Relaxed structures from a DFT study of Hg on Ga's site in InGaZnO4 (P2/m)

They can include metastable forms and reference structures, such as a clean host or a free molecule. Learned potentials proposed many of the starting structures, and made any amorphous part.

A periodic cell (Ga23HgIn24O96Zn24, charge +1), relaxed in HSE06:
168
Lattice="-9.4983 3.2922 -8.6329 -2.0037 -9.8765 8.6329 -7.7547 6.5843 8.6329" pbc="T T T"
O -11.445 4.938 -5.441
O -8.611 3.29 -5.315
In -10.474 -0.041 -4.262
In -7.621 1.647 -4.32
In -10.476 3.333 -4.267
O -6.654 -0.003 -3.32
O -12.389 3.273 -3.337
O -9.539 -1.667 -3.178
O -9.573 1.647 -3.208
Zn -12.442 0.018 -1.323
Zn -6.725 0.021 -1.333
Ga -3.818 1.674 -1.27
Zn -12.434 3.29 -1.328
Zn -6.701 3.299 -1.335
Zn -12.434 6.58 -1.333
Ga -15.284 8.225 -1.255
Ga -9.551 -1.647 -1.225
Ga -9.564 1.654 -1.242
Ga -9.55 4.944 -1.232
O -10.464 0.004 -1.068
O -4.745 0.044 -1.073
O -10.464 3.3 -1.072
O -10.464 -3.293 -1.041
O -13.465 1.658 -0.953
O -7.705 -1.642 -0.922
O -7.728 1.663 -0.946
O -13.44 4.931 -0.948
O -4.045 -1.638 0.84
O -9.528 -4.916 0.924
O -9.549 -1.633 0.918
O -0.91 0.209 0.938
O -9.56 1.656 0.922
O -3.791 1.658 0.933
O -15.252 4.907 0.934
O -9.546 4.931 0.936
O -15.285 8.227 0.935
O -6.813 -3.295 1.041
O -12.541 -3.238 1.033
O -12.538 0.02 1.034
O -6.829 0.026 1.049
O -12.526 3.287 1.043
O -6.8 3.29 1.053
O -12.532 6.576 1.05
Ga -7.697 -4.943 1.242
Hg -1.941 -1.652 1.185
Ga -13.459 -1.61 1.242
Ga -7.707 -1.639 1.242
Zn -10.486 -6.565 1.343
Zn -4.864 -3.352 1.342
Zn -10.562 -3.282 1.318
Zn -10.565 0.007 1.332
Zn -4.875 0.072 1.338
Ga -13.45 1.655 1.252
Ga -7.727 1.665 1.259
Zn -10.562 3.295 1.348
Ga -13.422 4.929 1.256
Zn -16.224 6.552 1.346
O -7.702 -4.938 3.187
O -13.456 -1.636 3.186
O -7.702 -1.644 3.185
O -1.948 -1.648 3.168
O -13.455 1.652 3.191
O -7.72 1.663 3.208
O -13.43 4.935 3.205
O -7.711 4.933 3.211
O -13.454 8.227 3.185
O -10.608 -3.292 3.304
O -4.852 -3.285 3.32
O -10.605 0.005 3.313
O -4.856 -0.003 3.316
O -16.356 3.293 3.31
O -10.602 3.297 3.336
O -4.859 3.291 3.307
O -16.363 6.582 3.321
O -10.6 6.578 3.33
In -6.755 -6.58 4.299
In -9.624 -4.931 4.312
In -3.88 -4.938 4.316
In -12.502 -3.276 4.315
In -6.765 -3.293 4.316
In -15.38 -1.646 4.306
In -9.634 -1.645 4.31
In -12.508 0 4.309
In -6.767 0.004 4.312
In -15.38 1.642 4.314
In -9.635 1.645 4.339
In -3.879 1.651 4.309
In -12.504 3.287 4.33
In -6.753 3.291 4.33
In -15.371 4.929 4.315
In -9.624 4.938 4.325
In -12.504 6.59 4.319
In -3.931 -1.644 4.364
O -8.655 -6.583 5.31
O -2.897 -6.575 5.316
O -14.402 -3.294 5.311
O -8.658 -3.29 5.315
O -2.89 -3.268 5.302
O -14.405 -0.003 5.316
O -8.656 -0.006 5.319
O -14.405 3.29 5.319
O -5.814 -8.219 5.425
O -11.545 -4.916 5.447
O -5.807 -4.933 5.434
O -11.557 -1.642 5.439
O -5.828 -1.644 5.449
O -17.306 1.645 5.441
O -11.564 1.637 5.435
O -5.801 1.635 5.435
O -8.661 3.303 5.367
O -11.538 4.941 5.484
Zn -2.944 -6.546 7.303
Zn -8.699 -3.304 7.303
Zn -14.444 -0.008 7.301
Zn -8.695 -0.043 7.304
Zn -8.64 3.18 7.329
Zn -14.469 3.283 7.305
Zn -8.647 6.69 7.327
Ga -5.812 -4.927 7.38
Ga -11.556 -1.656 7.384
Ga -5.813 -1.646 7.404
Ga -11.567 1.622 7.372
Ga -5.779 1.629 7.382
Ga -17.295 1.653 7.385
Ga -11.678 4.942 7.391
O -6.729 -6.567 7.591
O -12.467 -3.294 7.591
O -6.726 -3.288 7.588
O -18.183 -0.004 7.574
O -12.47 -0.016 7.6
O -6.719 0.002 7.598
O -12.49 3.254 7.562
O -6.673 3.28 7.577
O -3.99 -8.177 7.668
O -9.716 -4.94 7.709
O -3.97 -4.908 7.684
O -15.452 -1.654 7.711
O -9.721 -1.671 7.705
O -15.459 1.635 7.698
O -9.735 1.589 7.678
O -9.743 4.934 7.8
O -5.796 -4.93 9.558
O -11.548 -1.659 9.574
O -5.789 -1.653 9.555
O -11.541 1.641 9.571
O -8.655 3.08 9.576
O -8.796 -3.313 9.693
O -8.792 -0.058 9.692
O -14.543 -0.001 9.681
Ga -3.963 -8.142 9.89
Zn -6.825 -6.567 9.95
Ga -9.709 -4.947 9.889
Ga -15.441 -1.652 9.871
Ga -9.713 -1.686 9.892
Ga -9.71 1.557 9.897
Zn -12.564 -3.298 9.969
Zn -6.819 -3.292 9.959
Zn -12.566 -0.016 9.952
Zn -6.809 -0.009 9.955
O -9.717 -1.668 11.845
O -9.7 1.649 11.832
O -6.863 -3.291 11.946
O -12.603 0.002 11.942
In -8.757 -3.299 12.965
In -11.636 -1.644 12.962
In -8.753 -0.015 12.95
O -10.667 -3.305 13.997
O -7.802 -4.944 14.071

A periodic cell (Ga23HgIn24O96Zn24, net moment 1 μB), relaxed in HSE06:
168
Lattice="-9.4983 3.2922 -8.6329 -2.0037 -9.8765 8.6329 -7.7547 6.5843 8.6329" pbc="T T T"
O -11.445 4.938 -5.433
O -8.611 3.289 -5.305
In -10.487 -0.023 -4.251
In -7.625 1.646 -4.317
In -10.488 3.315 -4.253
O -6.661 -0.004 -3.321
O -12.404 3.303 -3.296
O -9.543 -1.661 -3.175
O -9.544 1.646 -3.17
Zn -12.443 0.011 -1.304
Zn -6.712 0.017 -1.332
Ga -3.82 1.675 -1.282
Zn -12.436 3.298 -1.306
Zn -6.7 3.296 -1.334
Zn -12.436 6.584 -1.334
Ga -15.286 8.226 -1.259
Ga -9.547 -1.651 -1.227
Ga -9.554 1.652 -1.226
Ga -9.55 4.942 -1.23
O -4.743 0.055 -1.111
O -10.46 3.299 -1.054
O -10.463 -3.295 -1.04
O -10.459 0 -1.044
O -7.701 -1.645 -0.924
O -13.468 1.657 -0.935
O -7.715 1.659 -0.923
O -13.447 4.942 -0.937
O -4.088 -1.645 0.785
O -9.522 -4.923 0.921
O -9.54 -1.644 0.923
O -0.885 0.253 0.906
O -9.555 1.656 0.929
O -3.785 1.655 0.936
O -15.258 4.912 0.93
O -9.544 4.936 0.936
O -15.29 8.227 0.932
O -6.807 -3.304 1.039
O -12.541 -3.236 1.036
O -12.54 0.019 1.037
O -12.527 3.292 1.04
O -6.823 0.02 1.056
O -6.798 3.293 1.06
O -12.532 6.581 1.05
Ga -7.694 -4.945 1.239
Hg -1.937 -1.651 1.224
Ga -13.463 -1.614 1.235
Ga -7.695 -1.647 1.237
Ga -13.455 1.658 1.244
Zn -10.503 -6.565 1.347
Zn -10.563 -3.293 1.312
Zn -4.847 -3.341 1.339
Zn -10.559 0 1.323
Zn -4.855 0.051 1.334
Ga -7.717 1.659 1.258
Ga -13.429 4.935 1.251
Zn -16.248 6.555 1.345
Zn -10.56 3.297 1.353
O -7.701 -4.939 3.187
O -7.695 -1.653 3.183
O -13.459 -1.639 3.181
O -13.46 1.653 3.181
O -7.714 1.656 3.205
O -13.441 4.937 3.196
O -7.714 4.934 3.216
O -13.459 8.226 3.182
O -10.607 -3.298 3.302
O -4.845 -3.284 3.323
O -1.943 -1.647 3.309
O -10.6 -0.003 3.304
O -4.845 -0.01 3.318
O -16.363 3.298 3.3
O -10.601 3.296 3.335
O -4.861 3.287 3.308
O -16.369 6.587 3.325
O -10.6 6.575 3.332
In -6.756 -6.581 4.29
In -9.627 -4.937 4.314
In -3.878 -4.939 4.314
In -12.504 -3.285 4.312
In -6.756 -3.294 4.314
In -9.63 -1.652 4.302
In -15.383 -1.645 4.299
In -12.51 -0.004 4.293
In -6.756 -0.002 4.304
In -15.386 1.646 4.305
In -9.632 1.641 4.339
In -3.878 1.649 4.312
In -12.508 3.289 4.33
In -6.756 3.289 4.337
In -15.379 4.935 4.307
In -12.508 6.587 4.323
In -3.9 -1.645 4.376
In -9.631 4.936 4.354
O -8.651 -6.584 5.313
O -2.896 -6.574 5.314
O -14.403 -3.286 5.311
O -8.654 -3.295 5.312
O -2.906 -3.299 5.341
O -14.407 -0.001 5.306
O -8.648 -0.019 5.307
O -14.418 3.292 5.307
O -5.822 -8.21 5.409
O -5.809 -4.937 5.435
O -11.558 -1.647 5.43
O -11.572 1.622 5.409
O -5.8 1.629 5.434
O -17.305 1.655 5.434
O -8.657 3.289 5.36
O -11.547 -4.921 5.451
O -5.819 -1.647 5.452
O -11.566 4.939 5.463
Zn -2.945 -6.551 7.301
Zn -8.701 -3.308 7.3
Zn -14.447 -0.008 7.29
Zn -8.699 -0.042 7.295
Zn -14.46 3.281 7.298
Ga -5.815 -4.929 7.378
Ga -11.558 -1.659 7.376
Ga -5.814 -1.645 7.401
Ga -17.297 1.647 7.381
Ga -11.571 1.615 7.353
Ga -5.787 1.638 7.382
Zn -8.668 3.206 7.353
Ga -11.658 4.938 7.404
Zn -8.672 6.663 7.354
O -18.178 -0.005 7.545
O -12.492 3.236 7.515
O -6.671 3.287 7.549
O -4.001 -8.166 7.635
O -6.732 -6.566 7.594
O -12.468 -3.297 7.587
O -6.727 -3.289 7.588
O -12.476 -0.023 7.591
O -6.721 0.003 7.594
O -9.748 1.573 7.632
O -9.716 -4.944 7.706
O -3.978 -4.915 7.7
O -15.453 -1.651 7.709
O -9.724 -1.677 7.693
O -15.459 1.634 7.688
O -9.749 4.934 7.692
O -8.636 3.031 9.535
O -5.804 -4.93 9.566
O -11.55 -1.661 9.568
O -5.798 -1.65 9.555
O -11.536 1.639 9.564
O -8.801 -3.314 9.688
O -8.8 -0.065 9.681
O -14.542 -0.003 9.683
Ga -3.953 -8.152 9.891
Ga -9.71 -4.948 9.902
Ga -15.449 -1.65 9.869
Ga -9.717 -1.686 9.893
Zn -12.562 -0.011 9.947
Zn -6.819 0 9.945
Ga -9.702 1.563 9.893
Zn -6.82 -6.578 9.95
Zn -12.565 -3.297 9.978
Zn -6.825 -3.29 9.958
O -9.718 -1.665 11.841
O -9.701 1.65 11.833
O -6.87 -3.288 11.943
O -12.6 0.003 11.937
In -8.757 -0.007 12.945
In -8.763 -3.296 12.974
In -11.636 -1.646 12.968
O -10.664 -3.295 13.994
O -7.795 -4.942 14.061

A periodic cell (Ga23HgIn24O96Zn24, charge -1), relaxed in HSE06:
168
Lattice="-9.4983 3.2922 -8.6329 -2.0037 -9.8765 8.6329 -7.7547 6.5843 8.6329" pbc="T T T"
O -11.442 4.935 -5.421
O -8.616 3.29 -5.293
In -7.629 1.646 -4.314
In -10.494 -0.013 -4.213
In -10.493 3.307 -4.211
O -6.668 -0.003 -3.324
O -9.544 -1.662 -3.166
O -12.423 3.34 -3.25
O -9.505 1.645 -3.125
Zn -12.444 0.002 -1.277
Zn -6.692 0.01 -1.332
Ga -3.82 1.673 -1.295
Zn -12.439 3.309 -1.276
Zn -6.697 3.294 -1.331
Zn -12.439 6.59 -1.335
Ga -15.292 8.23 -1.267
Ga -9.541 -1.657 -1.22
Ga -9.539 1.651 -1.2
Ga -9.548 4.944 -1.219
O -4.735 0.064 -1.139
O -10.464 -3.298 -1.036
O -10.453 -0.005 -1.023
O -10.455 3.299 -1.041
O -7.694 -1.648 -0.922
O -13.471 1.657 -0.921
O -7.696 1.653 -0.895
O -13.457 4.957 -0.921
O -4.104 -1.651 0.741
O -9.517 -4.93 0.923
O -9.53 -1.655 0.928
O -0.871 0.279 0.879
O -9.549 1.658 0.935
O -3.779 1.651 0.947
O -15.27 4.921 0.925
O -9.541 4.942 0.931
O -15.295 8.229 0.936
O -6.798 -3.312 1.041
O -12.54 -3.237 1.046
O -12.54 0.017 1.036
O -12.527 3.297 1.035
O -6.811 0.011 1.064
O -6.796 3.299 1.069
O -12.53 6.589 1.052
Ga -7.692 -4.945 1.237
Ga -7.68 -1.654 1.234
Ga -13.467 -1.621 1.231
Ga -13.46 1.661 1.237
Ga -13.44 4.945 1.24
Zn -10.563 -3.305 1.309
Zn -4.826 -3.325 1.337
Hg -1.936 -1.651 1.297
Zn -10.552 -0.007 1.317
Zn -4.83 0.025 1.333
Ga -7.703 1.653 1.255
Zn -16.275 6.562 1.346
Zn -10.522 -6.567 1.353
Zn -10.555 3.304 1.366
O -7.7 -4.94 3.187
O -7.689 -1.661 3.182
O -13.46 -1.639 3.179
O -7.705 1.645 3.196
O -13.467 1.654 3.17
O -13.46 4.939 3.178
O -7.72 4.937 3.224
O -13.465 8.229 3.179
O -10.605 -3.302 3.303
O -4.837 -3.278 3.329
O -10.597 -0.01 3.294
O -4.833 -0.02 3.325
O -16.371 3.303 3.291
O -10.598 3.301 3.338
O -4.86 3.285 3.309
O -16.38 6.591 3.331
O -10.597 6.57 3.339
O -1.936 -1.644 3.464
In -6.756 -6.581 4.283
In -9.627 -4.942 4.317
In -3.876 -4.938 4.311
In -12.506 -3.29 4.311
In -6.747 -3.295 4.311
In -9.626 -1.656 4.297
In -15.386 -1.643 4.294
In -12.511 -0.006 4.281
In -6.747 -0.005 4.297
In -9.629 1.638 4.335
In -3.877 1.649 4.313
In -15.391 1.651 4.298
In -12.515 3.292 4.32
In -6.758 3.288 4.336
In -15.386 4.94 4.298
In -12.515 6.586 4.317
In -3.88 -1.645 4.412
In -9.642 4.936 4.426
O -8.647 -6.584 5.317
O -2.895 -6.572 5.311
O -14.404 -3.276 5.313
O -8.649 -3.299 5.31
O -14.408 0.003 5.298
O -8.641 -0.031 5.296
O -14.431 3.293 5.296
O -8.644 3.262 5.343
O -5.827 -8.2 5.393
O -5.812 -4.94 5.437
O -2.925 -3.335 5.385
O -11.558 -1.649 5.423
O -11.581 1.611 5.384
O -5.799 1.627 5.432
O -17.304 1.665 5.427
O -11.618 4.938 5.427
O -11.544 -4.918 5.462
O -5.816 -1.65 5.459
Zn -2.947 -6.562 7.297
Zn -8.703 -3.31 7.299
Zn -14.451 -0.004 7.283
Zn -8.704 -0.035 7.287
Ga -11.574 1.614 7.332
Zn -14.446 3.28 7.291
Ga -5.818 -4.933 7.378
Ga -11.56 -1.659 7.372
Ga -5.818 -1.641 7.405
Ga -17.302 1.64 7.378
Ga -5.8 1.651 7.381
Zn -8.706 3.249 7.374
Ga -11.617 4.936 7.407
Zn -8.707 6.621 7.379
O -18.176 -0.007 7.524
O -12.489 3.225 7.477
O -6.673 3.298 7.527
O -9.751 4.935 7.515
O -4.01 -8.158 7.613
O -6.733 -6.567 7.599
O -12.471 -3.295 7.584
O -6.728 -3.291 7.592
O -12.481 -0.025 7.583
O -6.724 0.007 7.592
O -9.76 1.566 7.592
O -9.712 -4.947 7.702
O -3.985 -4.927 7.718
O -9.726 -1.679 7.684
O -15.456 -1.645 7.708
O -15.46 1.637 7.681
O -8.627 3.004 9.5
O -5.811 -4.928 9.575
O -11.553 -1.661 9.563
O -5.806 -1.644 9.555
O -11.532 1.638 9.565
O -8.806 -3.312 9.685
O -8.807 -0.065 9.67
O -14.54 -0.002 9.682
Ga -3.944 -8.164 9.894
Ga -9.711 -4.947 9.923
Ga -9.72 -1.682 9.89
Ga -15.456 -1.647 9.866
Zn -12.558 -0.004 9.942
Zn -6.831 0.011 9.936
Ga -9.697 1.574 9.893
Zn -6.816 -6.587 9.95
Zn -12.565 -3.296 9.993
Zn -6.83 -3.288 9.955
O -9.716 -1.656 11.831
O -9.699 1.657 11.838
O -6.873 -3.283 11.938
O -12.599 0.005 11.932
In -8.761 -0.001 12.939
In -8.767 -3.292 12.975
In -11.636 -1.646 12.968
O -7.787 -4.939 14.05
O -10.652 -3.269 13.981

A periodic cell (Ga23HgIn24O96Zn24, charge +1), relaxed in DD-r2SCAN (24.7% exact exchange):
168
Lattice="-9.4467 3.2725 -8.5453 -1.9887 -9.8174 8.5453 -7.7065 6.545 8.5453" pbc="T T T"
O -11.38 4.908 -5.389
O -8.564 3.269 -5.263
In -7.578 1.636 -4.274
In -10.415 -0.041 -4.216
In -10.417 3.313 -4.222
O -6.615 -0.004 -3.283
O -12.318 3.254 -3.297
O -9.518 1.637 -3.17
O -9.483 -1.66 -3.143
Zn -12.368 0.016 -1.3
Zn -6.684 0.019 -1.311
Ga -3.797 1.663 -1.251
Zn -12.361 3.271 -1.305
Zn -6.659 3.278 -1.313
Zn -12.36 6.542 -1.311
Ga -9.497 -1.639 -1.209
Ga -9.51 1.642 -1.224
Ga -9.496 4.915 -1.214
Ga -15.197 8.175 -1.237
O -10.402 0.001 -1.054
O -4.716 0.042 -1.059
O -10.402 3.28 -1.057
O -10.403 -3.275 -1.028
O -7.661 -1.633 -0.915
O -13.389 1.647 -0.945
O -7.684 1.652 -0.937
O -13.364 4.903 -0.939
O -4.019 -1.628 0.838
O -9.471 -4.888 0.915
O -9.491 -1.625 0.91
O -0.904 0.205 0.931
O -9.502 1.644 0.912
O -3.767 1.647 0.923
O -15.162 4.879 0.924
O -9.488 4.902 0.927
O -15.193 8.178 0.925
O -6.773 -3.276 1.027
O -12.467 -3.22 1.018
O -12.464 0.02 1.018
O -6.788 0.024 1.034
O -12.454 3.267 1.026
O -6.759 3.269 1.037
O -12.46 6.537 1.035
Ga -7.65 -4.914 1.223
Ga -13.378 -1.601 1.222
Ga -7.659 -1.631 1.223
Hg -1.929 -1.643 1.173
Ga -13.37 1.645 1.231
Ga -7.679 1.654 1.237
Ga -13.342 4.899 1.234
Zn -10.425 -6.527 1.322
Zn -10.502 -3.264 1.296
Zn -4.837 -3.334 1.322
Zn -10.504 0.005 1.308
Zn -4.847 0.074 1.317
Zn -10.501 3.274 1.322
Zn -16.129 6.515 1.324
O -13.375 -1.627 3.149
O -1.935 -1.639 3.141
O -13.375 8.178 3.15
O -7.656 -4.908 3.152
O -7.655 -1.635 3.15
O -13.374 1.641 3.154
O -7.673 1.652 3.17
O -13.351 4.905 3.167
O -7.662 4.903 3.171
O -10.545 -3.273 3.267
O -4.821 -3.265 3.284
O -10.542 0.004 3.274
O -4.824 -0.004 3.28
O -16.259 3.273 3.271
O -10.539 3.276 3.294
O -4.828 3.269 3.269
O -16.267 6.544 3.284
O -10.538 6.54 3.289
In -6.714 -6.541 4.256
In -9.567 -4.902 4.268
In -3.855 -4.909 4.274
In -12.428 -3.257 4.27
In -6.724 -3.274 4.273
In -15.289 -1.636 4.26
In -9.576 -1.636 4.267
In -3.906 -1.634 4.325
In -12.434 0 4.265
In -6.726 0.004 4.268
In -15.289 1.632 4.269
In -9.577 1.635 4.292
In -3.854 1.64 4.267
In -12.429 3.267 4.283
In -6.712 3.271 4.284
In -15.279 4.899 4.269
In -9.566 4.908 4.273
In -12.429 6.55 4.273
O -8.602 -6.543 5.26
O -2.877 -6.537 5.266
O -14.316 -3.274 5.26
O -8.606 -3.27 5.265
O -2.871 -3.25 5.254
O -14.319 -0.003 5.265
O -8.603 -0.005 5.269
O -14.318 3.27 5.267
O -8.608 3.284 5.312
O -5.778 -8.171 5.373
O -11.476 -4.885 5.395
O -5.771 -4.905 5.382
O -11.489 -1.632 5.386
O -5.795 -1.634 5.397
O -17.204 1.634 5.387
O -11.495 1.628 5.381
O -5.766 1.625 5.383
O -11.468 4.911 5.427
Zn -2.921 -6.508 7.237
Zn -8.643 -3.284 7.238
Zn -14.355 -0.008 7.233
Zn -8.639 -0.042 7.238
Zn -14.379 3.263 7.237
Ga -5.777 -4.898 7.311
Ga -11.488 -1.645 7.315
Ga -5.779 -1.636 7.335
Ga -17.193 1.641 7.315
Ga -11.498 1.613 7.303
Ga -5.745 1.62 7.313
Zn -8.585 3.162 7.257
Ga -11.609 4.912 7.317
Zn -8.593 6.648 7.256
O -6.686 -6.529 7.517
O -12.391 -3.274 7.519
O -6.683 -3.27 7.515
O -18.074 -0.005 7.499
O -12.394 -0.015 7.526
O -6.677 0.003 7.524
O -12.413 3.236 7.488
O -6.631 3.261 7.503
O -3.964 -8.131 7.59
O -9.658 -4.912 7.63
O -3.946 -4.88 7.606
O -9.662 -1.66 7.626
O -15.361 -1.644 7.631
O -15.367 1.624 7.618
O -9.676 1.582 7.601
O -9.685 4.903 7.717
O -5.757 -4.901 9.461
O -11.475 -1.648 9.476
O -5.75 -1.643 9.458
O -11.469 1.632 9.473
O -8.601 3.064 9.482
O -8.74 -3.293 9.588
O -8.737 -0.057 9.588
O -14.455 -0.001 9.58
Ga -3.935 -8.095 9.782
Zn -6.783 -6.528 9.84
Ga -9.646 -4.917 9.78
Zn -6.777 -3.272 9.849
Ga -9.65 -1.675 9.784
Ga -15.345 -1.642 9.765
Zn -12.491 -0.015 9.843
Zn -6.768 -0.008 9.844
Ga -9.648 1.548 9.79
Zn -12.488 -3.278 9.857
O -9.655 -1.658 11.719
O -9.638 1.64 11.709
O -6.818 -3.272 11.82
O -12.524 0.003 11.816
In -8.701 -3.28 12.831
In -11.563 -1.635 12.829
In -8.697 -0.016 12.817
O -7.751 -4.915 13.929
O -10.6 -3.287 13.855

A periodic cell (Ga23HgIn24O96Zn24, net moment 1 μB), relaxed in DD-r2SCAN (24.7% exact exchange):
168
Lattice="-9.4467 3.2725 -8.5453 -1.9887 -9.8174 8.5453 -7.7065 6.545 8.5453" pbc="T T T"
O -11.38 4.908 -5.382
O -8.563 3.269 -5.254
In -7.582 1.636 -4.271
In -10.427 -0.023 -4.207
In -10.428 3.295 -4.209
O -6.622 -0.004 -3.284
O -12.333 3.285 -3.257
O -9.488 -1.653 -3.141
O -9.489 1.636 -3.134
Zn -12.368 0.011 -1.282
Zn -6.671 0.017 -1.31
Ga -3.798 1.665 -1.262
Zn -12.362 3.279 -1.284
Zn -6.658 3.276 -1.311
Zn -12.362 6.545 -1.314
Ga -9.492 -1.641 -1.21
Ga -9.499 1.641 -1.208
Ga -9.496 4.913 -1.212
Ga -15.198 8.178 -1.242
O -4.715 0.055 -1.097
O -10.401 -3.276 -1.027
O -10.397 -0.002 -1.031
O -10.398 3.279 -1.039
O -7.657 -1.635 -0.916
O -13.391 1.648 -0.928
O -7.671 1.649 -0.914
O -13.37 4.914 -0.927
O -4.064 -1.635 0.781
O -9.464 -4.894 0.911
O -9.481 -1.635 0.915
O -0.876 0.252 0.896
O -9.497 1.645 0.92
O -3.76 1.645 0.924
O -15.167 4.884 0.92
O -9.486 4.907 0.927
O -15.197 8.179 0.921
O -6.766 -3.284 1.024
O -12.466 -3.217 1.021
O -12.465 0.019 1.022
O -6.781 0.02 1.041
O -12.453 3.272 1.024
O -6.757 3.273 1.044
O -12.458 6.543 1.035
Ga -7.647 -4.915 1.219
Ga -13.381 -1.604 1.216
Ga -7.646 -1.637 1.219
Hg -1.926 -1.641 1.21
Ga -13.374 1.648 1.225
Ga -7.669 1.649 1.238
Ga -13.348 4.907 1.23
Zn -10.44 -6.528 1.326
Zn -10.502 -3.275 1.291
Zn -4.82 -3.324 1.319
Zn -10.497 -0.001 1.302
Zn -4.828 0.054 1.314
Zn -10.498 3.277 1.329
Zn -16.152 6.519 1.323
O -13.377 -1.629 3.145
O -7.647 -1.643 3.148
O -13.379 1.644 3.145
O -13.379 8.178 3.147
O -7.654 -4.908 3.151
O -7.666 1.646 3.168
O -13.36 4.908 3.159
O -7.665 4.905 3.178
O -10.543 -3.278 3.265
O -4.814 -3.264 3.286
O -1.93 -1.637 3.279
O -10.536 -0.003 3.266
O -4.813 -0.011 3.282
O -16.266 3.279 3.261
O -10.537 3.276 3.296
O -4.83 3.266 3.269
O -16.272 6.549 3.288
O -10.536 6.538 3.293
In -6.714 -6.541 4.245
In -12.434 -0.003 4.249
In -9.568 -4.908 4.27
In -3.852 -4.909 4.271
In -12.429 -3.265 4.267
In -6.714 -3.274 4.27
In -15.291 -1.635 4.252
In -9.571 -1.641 4.259
In -3.874 -1.635 4.336
In -6.714 -0.001 4.26
In -15.293 1.637 4.259
In -9.574 1.631 4.295
In -3.852 1.639 4.269
In -12.433 3.27 4.285
In -6.714 3.269 4.292
In -15.287 4.906 4.261
In -9.572 4.907 4.305
In -12.433 6.548 4.277
O -8.597 -6.544 5.263
O -2.875 -6.535 5.263
O -14.317 -3.265 5.26
O -8.601 -3.275 5.262
O -2.886 -3.281 5.292
O -14.32 -0.001 5.254
O -8.594 -0.019 5.257
O -14.331 3.273 5.256
O -8.604 3.271 5.307
O -5.785 -8.16 5.357
O -11.477 -4.89 5.399
O -5.773 -4.908 5.383
O -11.488 -1.637 5.378
O -5.784 -1.637 5.4
O -17.202 1.646 5.38
O -11.502 1.613 5.357
O -5.764 1.62 5.381
O -11.495 4.91 5.407
Zn -2.921 -6.511 7.235
Zn -8.645 -3.288 7.235
Zn -14.357 -0.007 7.223
Zn -8.642 -0.042 7.23
Zn -14.371 3.262 7.231
Ga -5.779 -4.9 7.31
Ga -11.489 -1.648 7.308
Ga -5.779 -1.634 7.332
Ga -17.195 1.637 7.311
Ga -11.501 1.607 7.285
Ga -5.751 1.629 7.313
Zn -8.611 3.187 7.283
Ga -11.591 4.91 7.328
Zn -8.615 6.623 7.283
O -12.415 3.218 7.441
O -6.689 -6.527 7.521
O -12.392 -3.276 7.514
O -6.683 -3.269 7.515
O -18.067 -0.005 7.469
O -12.4 -0.022 7.517
O -6.677 0.004 7.521
O -6.627 3.269 7.474
O -3.974 -8.117 7.557
O -9.657 -4.915 7.627
O -3.952 -4.886 7.621
O -9.665 -1.667 7.615
O -15.359 -1.64 7.629
O -15.366 1.624 7.609
O -9.688 1.565 7.555
O -9.692 4.905 7.61
O -8.579 3.014 9.438
O -5.764 -4.9 9.469
O -11.477 -1.649 9.47
O -5.757 -1.639 9.459
O -11.463 1.63 9.465
O -8.744 -3.293 9.584
O -8.744 -0.064 9.577
O -14.452 -0.002 9.58
Ga -3.923 -8.103 9.782
Zn -6.778 -6.538 9.84
Ga -9.647 -4.918 9.794
Zn -6.782 -3.269 9.847
Ga -9.654 -1.676 9.785
Ga -15.351 -1.639 9.762
Zn -12.486 -0.01 9.837
Zn -6.777 0.002 9.834
Ga -9.639 1.555 9.783
Zn -12.489 -3.276 9.866
O -9.656 -1.655 11.716
O -9.639 1.641 11.708
O -6.824 -3.267 11.816
O -12.521 0.004 11.811
In -8.705 -3.276 12.841
In -11.563 -1.635 12.836
In -8.7 -0.007 12.811
O -7.742 -4.913 13.919
O -10.596 -3.276 13.853
